Relaxed crystal structures

GaAlP2 (R3m), relaxed in r2SCAN:
{"group": "R3m", "cell": {"a": 3.866, "c": 18.937}, "sites": [["Ga", "3a", 0, 0, 0], ["Al", "3a", 0, 0, 0.4997], ["P", "3a", 0, 0, 0.6249], ["P", "3a", 0, 0, 0.125]]}

GaGeSiP (R3m), relaxed in r2SCAN:
{"group": "R3m", "cell": {"a": 3.885, "c": 19.05}, "sites": [["Ga", "3a", 0, 0, 0], ["Si", "3a", 0, 0, 0.5046], ["P", "3a", 0, 0, 0.6237], ["Ge", "3a", 0, 0, 0.1289]]}

GaBP2 (R3m), relaxed in r2SCAN:
{"group": "R3m", "cell": {"a": 3.53, "c": 17.617}, "sites": [["Ga", "3a", 0, 0, 0], ["B", "3a", 0, 0, 0.5009], ["P", "3a", 0, 0, 0.6123], ["P", "3a", 0, 0, 0.1327]]}

ScGaP2 (R3m), relaxed in r2SCAN:
{"group": "R3m", "cell": {"a": 3.812, "c": 19.536}, "sites": [["Ga", "3a", 0, 0, 0], ["Sc", "3a", 0, 0, 0.8476], ["P", "3a", 0, 0, 0.6124], ["P", "3a", 0, 0, 0.1162]]}
